Relaxed surfaces of Ni9In3Rh4 (P-43m)

Miller indices refer to the conventional cell with roughly a = 6.0 Å. A slab's termination, or an adsorbate's site, needn't be the most stable one. Unless it was free, the lattice is the bulk crystal's, which may come from another functional.

A (110) slab (9 In, 27 Ni and 12 Rh atoms, net moment 23.6 μB), relaxed in r2SCAN with the first 16 atoms held:
48
Lattice="5.9624 0 0 0 8.4321 0 0 0 25.0193" pbc="T T F"
Ni 1.392 4.216 11.386
Rh 4.57 4.216 11.387
Ni 0 2.108 11.525
In 2.981 2.108 11.525
Ni 0 6.324 11.525
In 2.981 6.324 11.525
Ni 1.392 0 11.664
Rh 4.57 0 11.664
Ni 0 0 13.633
Ni 2.981 0 13.633
Rh 1.393 1.97 13.633
Ni 4.57 1.969 13.633
In 0 4.216 13.633
Ni 2.981 4.216 13.633
Rh 1.393 6.463 13.633
Ni 4.57 6.463 13.633
In 2.937 2.2 6.996
In 2.937 6.233 6.996
Ni 5.947 2.04 7.346
Ni 5.947 6.392 7.346
Rh 4.406 0 7.43
Rh 4.659 4.216 7.437
Ni 1.588 0 7.504
Ni 1.308 4.216 7.547
Rh 1.455 2.237 9.334
Ni 3.03 4.216 9.348
Rh 1.455 6.195 9.334
Ni 4.531 2.235 9.358
Ni 4.531 6.197 9.358
In 0.018 0 9.49
Ni 3.021 0 9.505
Ni 5.947 4.216 9.462
Ni 1.367 0 15.648
Rh 4.58 0 15.668
Ni 0.019 2.088 15.729
In 2.996 2.178 15.666
Ni 0.019 6.344 15.729
In 2.996 6.254 15.666
Ni 1.265 4.216 16.045
Rh 4.663 4.216 16.002
Ni 2.914 0 17.622
Ni 4.596 2.259 17.711
Ni 4.596 6.173 17.711
Rh 1.432 2.138 17.751
Ni 2.926 4.216 17.774
Rh 1.432 6.295 17.751
In 5.852 0 18.138
Ni 0.096 4.216 18.118

A (211) slab (15 In, 45 Ni and 20 Rh atoms, net moment 38.9 μB), relaxed in r2SCAN with the first 24 atoms held:
80
Lattice="8.4321 0 0 0 10.3272 0 0 0 26.3501" pbc="T T F"
Ni 4.216 9.523 11.878
Ni 0 1.721 12.038
Ni 4.216 1.721 12.038
Rh 0 4.473 12.038
Ni 0 6.885 12.038
In 4.216 6.885 12.038
Ni 0 9.296 12.038
Rh 4.216 4.246 12.198
Rh 1.97 7.689 13.175
Rh 6.463 7.689 13.175
In 2.108 0 13.255
In 6.324 0 13.255
Ni 2.247 2.639 13.336
Ni 6.185 2.639 13.336
Ni 2.108 5.164 13.255
Ni 6.324 5.164 13.255
Ni 0 6.081 14.312
Rh 4.216 1.03 14.472
In 0 3.442 14.472
Ni 4.216 3.442 14.472
Ni 4.216 5.854 14.472
Ni 0 8.606 14.472
Ni 4.216 8.606 14.472
Rh 0 0.804 14.632
In 4.216 3.767 7.25
Rh 0 1.164 7.505
Ni 0 8.963 7.504
Ni 4.216 9.054 7.479
Rh 4.216 1.115 7.559
Ni 0 6.088 7.592
Ni 0 3.674 7.704
In 2.146 7.531 7.816
In 6.287 7.531 7.816
Ni 2.144 10.155 8.214
Ni 6.288 10.155 8.214
Ni 2.083 2.307 8.337
Ni 6.349 2.307 8.337
Rh 2.119 4.905 8.408
Rh 6.313 4.905 8.408
Rh 4.216 7.42 9.489
Ni 4.216 9.997 9.573
Ni 4.216 2.33 9.686
Ni 0 2.447 9.723
Ni 0 5.024 9.656
Rh 0 7.53 9.7
Ni 4.216 4.99 9.761
In 0 10.201 9.766
Rh 2.291 0.852 10.686
Rh 6.142 0.852 10.686
Ni 2.165 8.625 10.652
Ni 6.268 8.625 10.652
In 2.113 3.505 10.786
In 6.319 3.505 10.786
Ni 1.996 6.164 10.783
Ni 6.436 6.164 10.783
Rh 2.227 4.4 15.645
Rh 6.205 4.4 15.645
Ni 2.122 1.844 15.653
Ni 6.31 1.844 15.653
In 1.924 7.093 15.696
In 6.508 7.093 15.696
Ni 2.176 9.704 15.7
Ni 6.256 9.704 15.7
Ni 4.216 2.571 16.66
Ni 0 9.283 16.682
Ni 0 2.4 16.795
Ni 0 4.826 16.98
Ni 4.216 4.986 16.999
Rh 4.216 7.55 17.063
In 4.216 0.009 17.349
Rh 1.503 0.661 17.764
Rh 6.929 0.661 17.764
Ni 2.172 5.896 17.873
Ni 6.26 5.896 17.873
Rh 0 7.119 17.853
Ni 2.065 8.529 17.899
Ni 6.367 8.529 17.899
In 2.124 3.29 18.161
In 6.309 3.29 18.161
Ni 0 9.32 18.984

A (111) slab (9 In, 27 Ni and 12 Rh atoms, net moment 24.1 μB), relaxed in r2SCAN with the first 20 atoms held:
48
Lattice="8.4321 0 0 4.2161 7.3025 0 0 0 24.4401" pbc="T T F"
Ni 4.216 2.434 10.385
Ni 8.432 2.274 10.612
Ni 6.185 6.166 10.612
Ni 10.679 6.166 10.612
Ni 0 0 11.416
In 4.216 0 11.416
In 2.108 3.651 11.416
In 6.324 3.651 11.416
Rh 1.97 1.137 12.22
Rh 6.463 1.137 12.22
Rh 4.216 5.028 12.22
Rh 8.432 4.868 12.446
Ni 4.216 2.434 13.137
Ni 8.432 2.434 13.137
Ni 6.324 6.085 13.137
Ni 10.54 6.085 13.137
Ni 0 0 13.828
Ni 6.463 3.732 14.055
Ni 10.401 3.732 14.055
Ni 8.432 7.142 14.055
Ni 2.228 1.287 7.526
Ni 6.204 1.287 7.526
Ni 4.216 4.729 7.526
In 8.432 2.577 7.811
In 6.448 6.014 7.811
In 10.417 6.014 7.811
Ni 4.216 2.434 7.854
Rh 4.216 0.133 8.807
Rh 2.223 3.585 8.807
Rh 6.209 3.585 8.807
Rh 0 0 8.905
Ni 8.432 4.868 9.597
Ni 2.068 1.194 9.761
Ni 6.364 1.194 9.761
Ni 4.216 4.915 9.761
Ni 8.432 4.868 14.758
In 2.079 1.2 14.92
In 6.353 1.2 14.92
In 4.216 4.902 14.92
Rh 4.216 2.434 15.734
Rh 8.432 2.605 15.76
Rh 6.472 6 15.76
Rh 10.392 6 15.76
Ni 0 0 16.214
Ni 4.216 0.038 16.425
Ni 2.141 3.632 16.425
Ni 6.291 3.632 16.425
Ni 8.432 4.868 16.981

A (221) slab (18 In, 54 Ni and 24 Rh atoms, net moment 46.6 μB), relaxed in r2SCAN with the first 39 atoms held:
96
Lattice="8.4321 0 0 4.2161 12.6482 0 0 0 26.6634" pbc="T T F"
Rh 1.97 4.124 11.014
Rh 6.463 4.124 11.014
Ni 8.432 10.401 11.145
Ni 4.216 5.621 11.543
Ni 8.432 5.621 11.543
In 6.324 11.946 11.543
In 10.54 11.946 11.543
Rh 8.432 0.841 11.942
Ni 6.463 7.12 12.073
Ni 10.401 7.12 12.073
Rh 4.216 0.749 12.204
Ni 2.108 2.108 12.537
Ni 6.324 2.108 12.537
In 4.216 8.432 12.537
Ni 8.432 8.432 12.537
Ni 8.432 3.467 12.87
Rh 6.463 9.745 13.001
Rh 10.402 9.745 13.001
Ni 4.216 3.374 13.132
In 2.108 4.919 13.531
In 6.324 4.919 13.531
Ni 4.216 11.243 13.531
Ni 8.432 11.243 13.531
Rh 8.432 6.463 13.93
Ni 2.247 0.093 14.061
Ni 6.185 0.093 14.061
Rh 4.216 6.37 14.191
Ni 4.216 1.405 14.525
In 8.432 1.405 14.525
Ni 6.324 7.729 14.525
Ni 10.54 7.729 14.525
Ni 8.432 9.088 14.858
Rh 2.247 2.718 14.989
Rh 6.186 2.718 14.989
Ni 4.216 8.996 15.12
Ni 4.216 4.216 15.518
Ni 8.432 4.216 15.518
In 6.324 10.54 15.518
In 10.54 10.54 15.518
In 2.18 0.766 7.415
In 6.252 0.766 7.415
Ni 4.216 11.875 7.535
Rh 4.216 2.243 8.165
Rh 8.432 2.114 8.284
In 8.432 9.827 8.33
Ni 6.068 8.702 8.386
Ni 10.796 8.702 8.386
Ni 2.099 3.484 8.614
Ni 6.333 3.484 8.614
Rh 6.328 11.253 8.975
Rh 10.536 11.253 8.975
Ni 4.216 9.981 9.055
Ni 4.216 4.847 9.211
In 6.421 6.247 9.241
In 10.443 6.247 9.241
Ni 8.432 4.62 9.257
Ni 4.216 0.033 9.5
Ni 4.216 12.599 9.64
Rh 4.216 7.6 9.898
Ni 1.984 1.47 10.064
Ni 6.448 1.47 10.064
Rh 8.432 7.805 10.176
Ni 8.432 2.744 10.581
Ni 6.234 9.177 10.577
Ni 10.63 9.177 10.577
In 4.216 2.787 10.653
Ni 4.216 10.601 11.264
Ni 2.188 5.666 16.035
Ni 6.244 5.666 16.035
Rh 8.432 12.1 15.991
Rh 4.216 11.962 16.223
Ni 2.12 0.682 16.498
Ni 6.313 0.682 16.498
Ni 4.216 7.032 16.452
In 8.432 7.218 16.614
Ni 4.216 2.005 16.757
Ni 8.432 1.72 17.161
Rh 6.129 8.508 17.171
Rh 10.735 8.508 17.171
Ni 8.432 9.892 17.313
In 2.133 3.459 17.624
In 6.299 3.459 17.624
Ni 4.216 9.964 17.739
Rh 8.432 4.956 17.935
Rh 4.216 5.072 17.94
Ni 6.28 11.258 17.932
Ni 10.584 11.258 17.932
Ni 6.329 6.317 18.307
Ni 10.535 6.317 18.307
Ni 4.216 7.611 18.607
Ni 4.216 12.205 18.666
In 8.432 12.383 18.781
Rh 1.909 1.131 18.867
Rh 6.523 1.131 18.867
Ni 4.216 2.39 19.038
Ni 8.432 2.744 19.213
